Relaxed structures from a DFT study of Cd on Ga's site at the coherent twin boundary on (111) in GaAs (F-43m); a rotation twin

They can include metastable forms, forms that only their symmetry keeps from distorting, and reference structures, such as a clean host or a free molecule. Many lattices were held, and may come from another functional. Learned potentials proposed many of the starting structures, and made any amorphous part.

A periodic cell with the fault and a point defect at one site (120 As, 1 Cd and 119 Ga atoms, charge -1), relaxed in r2SCAN:
240
Lattice="12.0318 -6.9465 0 0 13.8931 0 0 0 32.7749" pbc="T T T"
Ga 0.001 0.001 -0.001
Ga 4.01 0.001 -0.001
Ga 2.005 3.473 -0.001
As 6.008 -3.469 2.44
As 10.006 -3.462 2.41
As 0.007 0.005 2.447
As 4.003 0.004 2.447
As 8.014 0.005 2.44
As 2.004 3.464 2.447
As 6.035 3.485 2.41
As 10.034 3.477 2.439
As -0.001 6.938 2.44
As 4.011 6.938 2.44
As 8.028 6.951 2.439
As 2.005 10.397 2.41
Ga 8.015 -4.624 3.256
Ga 11.999 -4.613 3.258
Ga 6.006 -1.152 3.267
Ga 10.017 -1.156 3.256
Ga 4.042 2.334 3.256
Ga 8.027 2.323 3.256
Ga 2.005 5.778 3.267
Ga 6.025 5.79 3.256
Ga 10.036 5.795 3.267
Ga 0.003 9.254 3.256
Ga 4.007 9.254 3.256
Ga 2.005 12.699 3.257
As 11.936 -4.576 5.672
As 6 -1.148 5.72
As 10.002 -1.138 5.709
As 8.051 2.327 5.709
As 12.027 2.284 5.709
As 4.106 2.371 5.671
As 2.005 5.77 5.72
As 6.041 5.809 5.709
As 10.043 5.798 5.72
As 4.015 9.231 5.709
As 7.991 9.274 5.709
As 2.006 12.624 5.672
Ga 10.005 -5.759 6.515
Ga 8.006 -2.306 6.526
Ga 11.996 -2.312 6.514
Ga 6.037 1.188 6.514
Ga 10.027 1.158 6.531
Ga 4.048 4.634 6.515
Ga 8.037 4.64 6.526
Ga 2.006 8.086 6.527
Ga 6.016 8.105 6.531
Ga 0.016 11.544 6.515
Ga 3.996 11.545 6.515
Cd 2.006 1.158 6.553
As 10.034 -5.782 8.997
As 8.021 -2.315 9.001
As 12.03 -2.326 8.997
As 6.008 1.164 8.997
As 10.027 1.157 9.005
As 4.013 4.621 8.997
As 8.022 4.631 9.002
As 2.006 8.103 9.002
As 6.016 8.104 9.006
As 0.01 11.58 8.998
As 4.001 11.581 8.997
As 2.005 1.157 9.141
Ga 8.027 -4.634 9.816
Ga 6.01 -1.155 9.807
Ga 10.033 -1.163 9.817
Ga 8.014 2.312 9.816
Ga 2.005 5.782 9.807
Ga 6.01 5.784 9.817
Ga 10.032 5.792 9.807
Ga 0.001 9.268 9.817
Ga 4.01 9.269 9.817
Ga 2.005 -1.152 9.861
Ga 0.005 2.312 9.861
Ga 4.005 2.312 9.86
As 8.021 -4.628 12.279
As 12.015 -4.621 12.314
As 6.014 -1.156 12.272
As 10.024 -1.158 12.279
As 4.029 2.325 12.313
As 8.023 2.319 12.279
As 2.006 5.785 12.272
As 6.02 5.788 12.279
As 10.031 5.791 12.272
As 0.004 9.259 12.279
As 4.01 9.259 12.279
As 2.006 12.715 12.314
Ga 6.014 -3.472 13.091
Ga 10.016 -3.467 13.116
Ga 0.001 0 13.101
Ga 4.011 0 13.1
Ga 8.019 0.002 13.09
Ga 2.006 3.473 13.1
Ga 6.027 3.479 13.115
Ga 10.03 3.475 13.09
Ga 0.001 6.943 13.091
Ga 4.011 6.943 13.09
Ga 8.025 6.948 13.09
Ga 2.007 10.406 13.116
As 6.016 -3.472 15.553
As 10.019 -3.469 15.571
As 4.014 -0.001 15.56
As 8.021 0.001 15.552
As 2.006 3.475 15.56
As 6.024 3.478 15.57
As 10.029 3.474 15.552
As 0.001 6.945 15.553
As 4.012 6.945 15.552
As 8.024 6.947 15.552
As 2.007 10.41 15.571
As -0.001 13.892 15.561
Ga 10.026 -5.789 16.375
Ga 4.012 -2.317 16.375
Ga 8.015 -2.311 16.379
Ga 2.006 1.158 16.372
Ga 6.018 1.158 16.375
Ga 10.027 1.158 16.368
Ga 0 4.632 16.375
Ga 4.012 4.632 16.375
Ga 8.028 4.634 16.378
Ga 2.006 8.096 16.379
Ga 6.017 8.104 16.368
Ga 0 11.576 16.375
As 10.026 -5.789 18.833
As 4.011 -2.316 18.833
As 8.018 -2.313 18.835
As 2.006 1.158 18.83
As 6.018 1.158 18.833
As 10.027 1.158 18.828
As 0 4.632 18.833
As 4.012 4.632 18.833
As 8.025 4.633 18.835
As 2.006 8.1 18.835
As 6.017 8.104 18.828
As 0 11.576 18.833
Ga 8.02 -4.63 19.648
Ga 2.005 -1.158 19.647
Ga 10.026 -1.157 19.648
Ga 0 2.315 19.647
Ga 4.011 2.316 19.647
Ga 8.023 2.316 19.648
Ga 6.017 5.789 19.648
Ga 0 9.26 19.648
Ga 4.011 9.261 19.648
Ga 6.014 -1.157 19.653
Ga 2.005 5.786 19.653
Ga 10.029 5.79 19.653
As 8.02 -4.631 22.103
As 2.005 -1.158 22.102
As 6.015 -1.157 22.106
As 10.026 -1.157 22.103
As -0.001 2.315 22.102
As 4.011 2.316 22.102
As 8.022 2.316 22.103
As 2.006 5.788 22.106
As 6.017 5.789 22.103
As 10.027 5.789 22.106
As 0 9.261 22.103
As 4.011 9.261 22.103
Ga 6.015 -3.474 22.929
Ga 10.026 -3.474 22.927
Ga 0.001 0 22.927
Ga 4.009 0.001 22.927
Ga 8.021 0 22.928
Ga 2.005 3.471 22.927
Ga 6.016 3.473 22.928
Ga 10.027 3.472 22.928
Ga -0.001 6.946 22.929
Ga 4.011 6.946 22.928
Ga 8.021 6.947 22.928
Ga 2.005 10.419 22.928
As 6.016 -3.474 25.395
As 10.026 -3.473 25.395
As 0.001 0.001 25.393
As 4.009 0.001 25.393
As 8.021 0 25.395
As 2.005 3.472 25.393
As 6.016 3.473 25.396
As 10.027 3.473 25.395
As 0 6.947 25.395
As 4.011 6.947 25.395
As 8.021 6.947 25.395
As 2.005 10.42 25.395
Ga 8.021 -4.631 26.218
Ga 2.005 -1.157 26.218
Ga 6.015 -1.157 26.213
Ga 10.027 -1.157 26.218
Ga 0.001 2.316 26.218
Ga 4.011 2.316 26.218
Ga 8.022 2.316 26.218
Ga 2.006 5.787 26.213
Ga 6.016 5.789 26.218
Ga 10.028 5.79 26.213
Ga 0 9.262 26.218
Ga 4.011 9.262 26.218
As 8.021 -4.631 28.668
As 2.005 -1.157 28.668
As 6.013 -1.156 28.662
As 10.026 -1.157 28.668
As 0.001 2.316 28.668
As 4.01 2.315 28.668
As 8.022 2.316 28.668
As 2.005 5.785 28.662
As 6.016 5.789 28.668
As 10.029 5.79 28.661
As 0 9.262 28.668
As 4.01 9.262 28.668
Ga 10.028 -5.789 29.488
Ga 4.011 -2.314 29.489
Ga 8.016 -2.312 29.483
Ga 2.005 1.158 29.494
Ga 6.015 1.158 29.489
Ga 10.027 1.158 29.491
Ga 0.001 4.631 29.489
Ga 4.01 4.631 29.489
Ga 8.026 4.634 29.482
Ga 2.005 8.098 29.483
Ga 6.016 8.105 29.491
Ga 0 11.579 29.489
As 10.029 -5.787 31.938
As 4.008 -2.314 31.938
As 8.01 -2.309 31.93
As 2.005 1.158 31.945
As 6.013 1.159 31.938
As 10.026 1.158 31.943
As 0 4.629 31.938
As 4.01 4.628 31.938
As 8.032 4.638 31.93
As 2.005 8.092 31.93
As 6.016 8.104 31.943
As 0.002 11.579 31.938
Ga 10.013 -3.465 32.745
Ga 6.029 3.481 32.744
Ga 2.006 10.405 32.745
Ga 6.011 -3.471 32.764
Ga 8.017 0.004 32.763
Ga 10.032 3.476 32.763
Ga -0.001 6.942 32.764
Ga 4.011 6.941 32.763
Ga 8.026 6.95 32.763

A periodic cell with the fault and a point defect at one site (120 As, 1 Cd and 119 Ga atoms, charge -1), relaxed in r2SCAN:
240
Lattice="12.0318 -6.9465 0 0 13.8931 0 0 0 32.7749" pbc="T T T"
As 10.022 -3.47 2.432
As 0.003 0 2.439
As 4.011 0.004 2.444
As 8.02 0 2.438
As 12.026 0.001 2.433
As 2.009 3.471 2.444
As 6.012 3.47 2.444
As 10.031 3.476 2.432
As 4.011 6.943 2.438
As 8.027 6.948 2.432
As 2.007 10.413 2.432
As 6.015 10.413 2.432
Ga 8.022 -4.632 3.257
Ga 12.027 -4.626 3.253
Ga 6.015 -1.166 3.254
Ga 10.024 -1.157 3.262
Ga 4.011 2.315 3.297
Ga 8.027 2.321 3.254
Ga 1.998 5.791 3.254
Ga 6.025 5.79 3.254
Ga 10.03 5.79 3.262
Ga 0.001 9.262 3.257
Ga 4.012 9.258 3.261
Ga 2.008 12.727 3.254
As 8.022 -4.632 5.706
As 12.022 -4.627 5.696
As 6.017 -1.169 5.697
As 10.026 -1.158 5.712
As 4.011 2.315 5.744
As 8.031 2.319 5.697
As 1.996 5.794 5.696
As 6.025 5.794 5.697
As 10.028 5.788 5.712
As 0.001 9.261 5.706
As 4.011 9.261 5.712
As 2.005 12.724 5.697
Ga 10.025 -5.788 6.538
Ga 4.012 -2.315 6.54
Ga 8.021 -2.319 6.538
Ga 1.978 1.141 6.533
Ga 6.045 1.141 6.533
Ga 10.03 1.159 6.537
Ga 0.001 4.63 6.54
Ga 8.021 4.63 6.54
Ga 4.011 4.663 6.533
Ga 2.004 8.105 6.538
Ga 6.019 8.105 6.537
Ga 0.002 11.574 6.538
As 4.01 -2.299 9.007
As 8.044 -2.338 9.004
As 1.903 1.098 8.96
As 6.118 1.097 8.96
As 10.057 1.147 9.004
As 0.015 4.621 9.007
As 8.005 4.62 9.007
As 12.008 4.608 9.004
As 4.01 4.748 8.961
As 1.999 8.134 9.004
As 6.023 8.134 9.004
As 9.996 8.093 9.004
Ga 12.009 -4.659 9.805
Ga 6.049 -1.164 9.805
Ga 10.041 -1.168 9.814
Cd 4.01 2.314 9.827
Ga 8.042 2.286 9.805
Ga 2.017 5.819 9.805
Ga 6.002 5.819 9.804
Ga 10.011 5.778 9.814
Ga 0 9.26 9.825
Ga 4.011 9.278 9.814
Ga 8.021 9.261 9.824
Ga 1.971 12.729 9.805
As 2.011 -1.152 12.272
As 6.009 -1.153 12.273
As 10.029 -1.16 12.275
As 0.008 2.317 12.272
As 8.013 2.317 12.272
As 2.007 5.78 12.272
As 6.013 5.78 12.272
As 10.024 5.787 12.275
As 0 9.262 12.283
As 4.01 9.264 12.275
As 8.021 9.261 12.283
As 4.01 2.315 12.407
Ga 6.015 -3.465 13.089
Ga 10.034 -3.478 13.088
Ga 0.002 0.001 13.084
Ga 4.01 0.008 13.13
Ga 8.018 0.001 13.084
Ga 2.012 3.468 13.13
Ga 6.008 3.468 13.129
Ga 10.018 3.468 13.089
Ga 0.007 6.941 13.089
Ga 4.01 6.942 13.084
Ga 8.013 6.94 13.088
Ga 2.006 10.428 13.089
As 0.002 0.001 15.549
As 8.02 0 15.549
As 4.01 6.945 15.549
As 10.026 -3.472 15.553
As 4.01 -0.021 15.586
As 12.029 -0.001 15.553
As 1.987 3.484 15.586
As 6.033 3.483 15.585
As 10.027 3.476 15.553
As 8.023 6.945 15.553
As 2.007 10.418 15.553
As 6.013 10.418 15.553
Ga 10.028 -5.788 16.365
Ga 8.018 -2.316 16.365
Ga 12.02 -2.31 16.39
Ga 2.005 1.158 16.374
Ga 6.015 1.158 16.374
Ga 10.024 1.159 16.365
Ga 4.01 4.63 16.374
Ga 8.031 4.636 16.39
Ga 2.004 8.102 16.365
Ga 6.016 8.102 16.365
Ga 0.001 11.578 16.365
Ga 4.01 11.565 16.39
As 10.027 -5.788 18.827
As 8.02 -2.315 18.827
As 12.024 -2.311 18.845
As 2.003 1.157 18.834
As 6.018 1.157 18.834
As 10.025 1.159 18.828
As 4.01 4.634 18.834
As 8.029 4.636 18.845
As 2.005 8.103 18.828
As 6.016 8.103 18.828
As 0.001 11.578 18.828
As 4.01 11.569 18.845
Ga 8.02 -4.631 19.643
Ga 12.03 -4.631 19.649
Ga 2.004 -1.159 19.649
Ga 6.016 -1.159 19.649
Ga 4.011 2.316 19.646
Ga 8.022 2.316 19.649
Ga 2.004 5.79 19.649
Ga 6.016 5.79 19.649
Ga 0 9.262 19.643
Ga 10.02 -1.154 19.653
Ga 10.033 5.793 19.653
Ga 4.01 9.255 19.653
As 8.021 -4.63 22.101
As 12.03 -4.63 22.105
As 2.004 -1.158 22.106
As 6.016 -1.158 22.105
As 10.023 -1.155 22.108
As 4.01 2.316 22.103
As 8.022 2.316 22.105
As 2.005 5.79 22.105
As 6.016 5.79 22.105
As 10.03 5.791 22.108
As 0 9.262 22.101
As 4.011 9.259 22.108
Ga 6.015 -3.473 22.927
Ga 10.025 -3.473 22.927
Ga 0.001 0.002 22.931
Ga 4.01 0 22.926
Ga 8.019 0.002 22.931
Ga 12.03 0.001 22.927
Ga 2.005 3.474 22.926
Ga 6.015 3.474 22.926
Ga 10.027 3.474 22.927
Ga 4.01 6.945 22.931
Ga 8.021 6.947 22.927
Ga 2.005 10.419 22.927
As 6.016 -3.473 25.396
As 10.026 -3.472 25.396
As 0.001 0.002 25.399
As 4.011 0.001 25.395
As 8.021 0.001 25.399
As 2.006 3.474 25.396
As 6.016 3.474 25.396
As 10.027 3.474 25.396
As 0 6.948 25.397
As 4.011 6.947 25.399
As 8.021 6.948 25.396
As 2.005 10.421 25.396
Ga 8.021 -4.63 26.217
Ga 2.006 -1.156 26.217
Ga 6.015 -1.157 26.217
Ga 10.027 -1.157 26.217
Ga 0.001 2.318 26.217
Ga 4.011 2.317 26.217
Ga 8.021 2.318 26.217
Ga 2.005 5.789 26.217
Ga 6.017 5.789 26.217
Ga 10.027 5.79 26.217
Ga 0.001 9.263 26.217
Ga 4.011 9.263 26.217
As 8.022 -4.631 28.669
As 2.006 -1.157 28.669
As 6.015 -1.157 28.669
As 10.027 -1.158 28.669
As 0.001 2.317 28.669
As 4.011 2.316 28.669
As 8.021 2.316 28.669
As 2.006 5.788 28.669
As 6.016 5.788 28.669
As 10.026 5.789 28.669
As 0 9.263 28.669
As 4.011 9.263 28.669
Ga 10.028 -5.788 29.487
Ga 4.011 -2.314 29.49
Ga 8.021 -2.314 29.487
Ga 2.006 1.159 29.49
Ga 6.016 1.159 29.49
Ga 10.026 1.158 29.488
Ga 0.001 4.632 29.49
Ga 4.011 4.631 29.49
Ga 8.021 4.631 29.49
Ga 2.006 8.104 29.487
Ga 6.016 8.104 29.487
Ga 0.001 11.579 29.487
As 10.029 -5.788 31.938
As 4.011 -2.314 31.942
As 8.019 -2.315 31.938
As 2.006 1.158 31.942
As 6.016 1.158 31.942
As 10.025 1.159 31.939
As 0.002 4.63 31.942
As 4.011 4.63 31.942
As 8.02 4.63 31.942
As 2.006 8.102 31.938
As 6.017 8.102 31.938
As 0.003 11.579 31.938
Ga 10.025 -3.471 32.758
Ga 0.001 0 32.764
Ga 4.011 0.002 32.768
Ga 8.022 0 32.763
Ga 12.03 0.001 32.759
Ga 2.008 3.472 32.768
Ga 6.015 3.472 32.769
Ga 10.03 3.476 32.759
Ga 4.011 6.946 32.763
Ga 8.025 6.947 32.758
Ga 2.007 10.417 32.758
Ga 6.016 10.417 32.759

A periodic cell with the fault and a point defect at one site (120 As, 1 Cd and 119 Ga atoms, charge -1), relaxed in r2SCAN:
240
Lattice="12.0318 -6.9465 0 0 13.8931 0 0 0 32.7749" pbc="T T T"
As 9.997 -3.462 2.437
As 4.01 -0.114 2.396
As 0.015 0.009 2.445
As 8.006 0.009 2.445
As 12.007 0.018 2.437
As 1.906 3.53 2.396
As 6.113 3.529 2.396
As 10.054 3.485 2.438
As 4.01 6.928 2.445
As 8.045 6.965 2.438
As 2 10.389 2.437
As 6.019 10.39 2.438
Ga 8.02 -4.631 3.25
Ga 12.011 -4.604 3.237
Ga 6.002 -1.189 3.237
Ga 10.011 -1.149 3.25
Ga 8.041 2.343 3.237
Ga 1.972 5.792 3.237
Ga 6.05 5.792 3.237
Ga 10.042 5.798 3.25
Ga 4.01 9.244 3.25
Ga -0.001 9.261 3.25
Ga 2.019 12.703 3.237
Cd 4.01 2.315 3.252
As 8.021 -4.631 5.71
As 10.025 -1.157 5.711
As 2.01 -1.15 5.705
As 6.013 -1.149 5.705
As 0.01 2.314 5.705
As 8.012 2.314 5.705
As 2.011 5.781 5.705
As 6.011 5.781 5.705
As 10.029 5.79 5.711
As 0 9.262 5.71
As 4.011 9.259 5.711
As 4.011 2.315 5.83
Ga 10.035 -5.783 6.525
Ga 4.012 -2.312 6.526
Ga 8.013 -2.312 6.525
Ga 10.019 1.164 6.525
Ga 0.004 4.629 6.526
Ga 8.019 4.629 6.526
Ga 2.005 8.094 6.525
Ga 6.018 8.094 6.525
Ga 0.01 11.581 6.525
Ga 2.016 1.163 6.568
Ga 6.007 1.163 6.568
Ga 4.011 4.619 6.568
As 10.027 -5.789 9.003
As 4.012 -2.314 9.005
As 8.023 -2.317 9.003
As 1.992 1.149 9.037
As 6.032 1.149 9.037
As 10.028 1.157 9.003
As 0.003 4.629 9.005
As 4.011 4.647 9.037
As 8.02 4.63 9.006
As 2.006 8.104 9.003
As 6.017 8.104 9.003
As 0.001 11.576 9.003
Ga 8.022 -4.632 9.819
Ga 12.025 -4.631 9.836
Ga 6.019 -1.165 9.836
Ga 10.029 -1.159 9.819
Ga 4.011 2.315 9.82
Ga 8.029 2.316 9.836
Ga 2.001 5.794 9.836
Ga 6.021 5.794 9.836
Ga 10.026 5.787 9.819
Ga 0.001 9.261 9.82
Ga 4.012 9.263 9.82
Ga 2.003 12.728 9.836
As 8.023 -4.631 12.28
As 12.029 -4.628 12.291
As 6.017 -1.163 12.291
As 10.027 -1.157 12.28
As 4.012 2.316 12.282
As 8.027 2.318 12.291
As 2.002 5.791 12.291
As 6.022 5.791 12.291
As 10.029 5.789 12.28
As 0.001 9.262 12.28
As 4.012 9.261 12.28
As 2.007 12.73 12.291
Ga 10.024 -3.471 13.101
Ga 0.001 0 13.099
Ga 4.012 0.001 13.1
Ga 8.023 0 13.099
Ga 12.029 0.002 13.102
Ga 2.007 3.473 13.1
Ga 6.016 3.473 13.1
Ga 10.031 3.476 13.101
Ga 4.012 6.947 13.099
Ga 8.026 6.948 13.101
Ga 2.007 10.415 13.101
Ga 6.017 10.415 13.102
As 6.018 -3.475 15.559
As 10.026 -3.472 15.559
As 0.002 0 15.558
As 4.012 0 15.558
As 8.023 0 15.557
As 2.007 3.474 15.558
As 6.018 3.474 15.558
As 10.03 3.475 15.559
As 0 6.948 15.559
As 4.012 6.947 15.557
As 8.025 6.948 15.559
As 2.007 10.418 15.559
Ga 10.029 -5.788 16.376
Ga 4.012 -2.316 16.374
Ga 8.021 -2.315 16.376
Ga 2.007 1.158 16.375
Ga 6.017 1.158 16.375
Ga 10.027 1.159 16.376
Ga 0 4.632 16.374
Ga 4.012 4.631 16.375
Ga 8.023 4.631 16.374
Ga 2.006 8.103 16.376
Ga 6.018 8.103 16.376
Ga 0.003 11.578 16.376
As 10.028 -5.788 18.832
As 4.011 -2.316 18.83
As 8.021 -2.315 18.832
As 2.006 1.158 18.831
As 6.017 1.158 18.831
As 10.027 1.158 18.832
As 0 4.631 18.83
As 4.011 4.631 18.831
As 8.023 4.631 18.83
As 2.006 8.104 18.832
As 6.017 8.103 18.832
As 0.001 11.578 18.832
Ga 8.021 -4.631 19.65
Ga 2.006 -1.158 19.649
Ga 6.015 -1.158 19.649
Ga 10.027 -1.158 19.65
Ga 0.001 2.316 19.649
Ga 4.011 2.315 19.649
Ga 8.021 2.316 19.649
Ga 2.005 5.788 19.649
Ga 6.017 5.787 19.649
Ga 10.027 5.789 19.65
Ga 0 9.262 19.65
Ga 4.011 9.262 19.65
As 8.021 -4.631 22.102
As 2.007 -1.158 22.101
As 6.015 -1.158 22.101
As 10.026 -1.158 22.102
As 0 2.317 22.101
As 4.011 2.316 22.101
As 8.021 2.317 22.101
As 2.004 5.788 22.101
As 6.017 5.788 22.101
As 10.027 5.789 22.102
As 0 9.262 22.102
As 4.011 9.262 22.102
Ga 6.016 -3.473 22.929
Ga 10.026 -3.474 22.928
Ga 0.001 0.001 22.924
Ga 4.01 0.001 22.929
Ga 8.019 0.001 22.924
Ga 2.005 3.473 22.928
Ga 6.015 3.473 22.929
Ga 10.026 3.473 22.928
Ga 0 6.947 22.929
Ga 4.01 6.945 22.924
Ga 8.021 6.947 22.928
Ga 2.005 10.42 22.928
As 6.015 -3.473 25.394
As 10.026 -3.472 25.393
As 0.003 0.003 25.387
As 4.01 0.002 25.394
As 8.017 0.003 25.387
As 2.006 3.474 25.393
As 6.015 3.473 25.394
As 10.026 3.474 25.393
As -0.001 6.947 25.394
As 4.01 6.943 25.387
As 8.021 6.947 25.393
As 2.005 10.42 25.393
Ga 8.021 -4.63 26.219
Ga 2.005 -1.156 26.217
Ga 6.015 -1.156 26.217
Ga 10.021 -1.153 26.21
Ga 0.001 2.316 26.217
Ga 4.01 2.316 26.222
Ga 8.02 2.316 26.217
Ga 2.006 5.789 26.217
Ga 6.015 5.789 26.217
Ga 10.032 5.793 26.21
Ga 0 9.263 26.218
Ga 4.011 9.256 26.21
As 8.02 -4.63 28.669
As 2.007 -1.156 28.665
As 6.012 -1.156 28.665
As 10.013 -1.15 28.655
As 0.001 2.318 28.665
As 4.009 2.316 28.671
As 8.017 2.317 28.665
As 12.03 2.316 28.668
As 2.004 5.786 28.665
As 6.015 5.786 28.665
As 10.037 5.796 28.655
As 4.009 9.249 28.655
Ga 10.03 -5.784 29.489
Ga 8.015 -2.313 29.489
Ga 12.016 -2.307 29.469
Ga 2.005 1.159 29.5
Ga 6.014 1.159 29.5
Ga 10.022 1.162 29.489
Ga 4.009 4.631 29.5
Ga 8.034 4.64 29.469
Ga 2.003 8.1 29.489
Ga 6.016 8.1 29.489
Ga 0.004 11.58 29.489
Ga 4.009 11.561 29.469
As 10.032 -5.784 31.94
As 8.013 -2.312 31.94
As 12.01 -2.304 31.908
As 2.012 1.162 31.948
As 6.007 1.162 31.948
As 10.019 1.163 31.94
As 4.01 4.622 31.948
As 8.041 4.643 31.908
As 2.003 8.096 31.94
As 6.016 8.097 31.94
As 0.006 11.581 31.94
As 4.009 11.554 31.908
Ga 10.02 -3.466 32.758
Ga 0.008 0.005 32.767
Ga 4.01 -0.039 32.756
Ga 8.012 0.005 32.766
Ga 12.023 0.001 32.758
Ga 1.971 3.493 32.756
Ga 6.049 3.493 32.756
Ga 10.031 3.481 32.758
Ga 4.01 6.937 32.766
Ga 8.029 6.948 32.758
Ga 2.008 10.412 32.758
Ga 6.011 10.412 32.758
